Relaxed structures: GaSb/In0.6875Al0.1875Ga0.125As0.5Sb0.5 on GaSb(001)

Each layer is strained to the substrate's lattice, and an alloy is one quasirandom cell.

Bulk In0.6875Al0.1875Ga0.125As0.5Sb0.5, strained in its (001) plane (3 Al, 8 As, 2 Ga, 11 In and 8 Sb atoms), relaxed in r2SCAN+rVV10:
32
Lattice="8.6394 0 0 0 8.6394 0 0 0 12.4681" pbc="T T T"
In 4.269 4.438 0.639
In 0.074 4.298 0.75
Ga 4.365 8.551 0.75
In 8.551 0.009 0.872
As 6.325 8.588 2.263
Sb 2.273 0.045 2.37
Sb 6.445 4.353 2.353
Sb 2.227 4.252 2.509
In 6.326 2.024 3.888
Al 2.329 2.1 4.028
In 6.425 6.604 4.004
In 2.18 6.52 4.106
Sb 0.061 2.124 5.414
As 8.602 6.534 5.511
As 4.256 2.016 5.557
As 4.329 6.606 5.62
In 4.352 4.306 6.939
In 8.594 4.406 7.04
Al 4.295 8.631 7.04
In 0.043 8.573 7.139
As 6.355 8.627 8.409
As 6.431 4.354 8.515
As 2.303 8.601 8.581
Sb 2.206 4.353 8.72
In 6.437 2.138 9.92
Al 2.214 1.991 10.014
In 6.356 6.529 10.022
Ga 2.302 6.636 10.133
Sb 0.06 2.097 11.524
Sb 0.076 6.53 11.556
As 4.258 6.628 11.648
Sb 4.272 2.048 11.657

A superlattice of the two layers (4 Al, 12 As, 27 Ga, 17 In and 36 Sb atoms), relaxed in r2SCAN:
96
Lattice="8.6394 0 0 0 8.6394 0 0 0 37.0367" pbc="T T T"
Ga 4.308 0.006 0.776
Ga 4.32 4.313 0.753
Ga 8.617 4.384 0.752
Ga 8.634 8.574 0.825
Sb 6.461 0.004 2.312
Sb 2.149 4.331 2.275
Sb 6.469 4.313 2.292
Sb 2.163 8.626 2.322
Ga 2.147 2.17 3.809
Ga 6.474 2.162 3.827
Ga 2.172 6.467 3.834
Ga 6.455 6.475 3.82
Sb 4.308 2.164 5.344
Sb 8.635 2.162 5.348
Sb 8.631 6.475 5.336
Sb 4.318 6.472 5.369
Ga 4.317 0.004 6.879
Ga 4.318 4.313 6.882
Ga 8.637 4.322 6.871
Ga 8.637 8.636 6.868
Sb 2.153 0.001 8.4
Sb 6.482 0.003 8.403
Sb 2.155 4.319 8.397
Sb 6.481 4.318 8.397
Ga 2.155 2.164 9.925
Ga 6.483 2.167 9.928
Ga 2.154 6.477 9.921
Ga 6.483 6.474 9.923
Sb 4.319 2.163 11.445
Sb 4.317 6.477 11.438
Sb 0.001 2.175 11.457
Sb 0.002 6.467 11.456
Ga 8.637 0.002 12.954
Ga 0.008 4.32 13.016
Ga 4.313 4.324 12.971
Ga 4.325 8.635 12.96
Sb 2.159 0.002 14.466
Sb 2.184 4.322 14.541
Sb 6.46 4.329 14.509
Sb 6.486 8.634 14.479
Ga 2.186 2.124 16.034
Ga 6.461 2.15 16.004
Ga 2.169 6.52 16.031
Ga 6.488 6.494 16.034
Sb 8.629 2.149 17.492
Sb 0.011 6.486 17.545
Sb 4.341 2.067 17.571
Sb 4.328 6.588 17.556
In 4.308 4.34 19.165
Ga 4.39 8.638 19.22
In 8.555 0.024 19.278
In 0.041 4.29 19.251
As 6.354 8.621 20.727
Sb 2.268 0.074 20.802
Sb 6.454 4.342 20.891
Sb 2.219 4.238 20.974
In 6.349 2.013 22.4
Al 2.318 2.095 22.502
In 2.187 6.535 22.536
In 6.426 6.63 22.473
Sb 0.077 2.12 23.913
As 4.251 2.011 24.024
As 8.616 6.543 23.965
As 4.321 6.615 24.074
In 4.347 4.311 25.396
In 8.602 4.419 25.506
Al 4.293 8.63 25.503
In 0.049 8.564 25.615
As 6.352 8.621 26.87
As 6.431 4.356 26.969
As 2.311 8.597 27.044
Sb 2.21 4.351 27.189
In 6.43 2.136 28.376
Al 2.22 1.981 28.475
In 6.356 6.527 28.482
Ga 2.306 6.638 28.591
Sb 0.06 2.071 29.969
Sb 0.08 6.541 30.007
Sb 4.271 2.039 30.124
As 4.257 6.629 30.107
In 0.087 4.288 31.625
In 4.258 4.44 31.559
Ga 4.368 8.541 31.691
In 8.546 0.004 31.815
Sb 6.466 4.357 33.218
As 6.322 8.578 33.218
Sb 2.275 0.041 33.318
Sb 2.204 4.257 33.414
In 6.325 2.063 34.78
Al 2.314 2.121 34.943
In 6.445 6.554 34.924
In 2.16 6.502 35.04
Sb 0.041 2.12 36.339
As 4.263 2.144 36.446
As 4.335 6.489 36.522
As 8.596 6.513 36.489
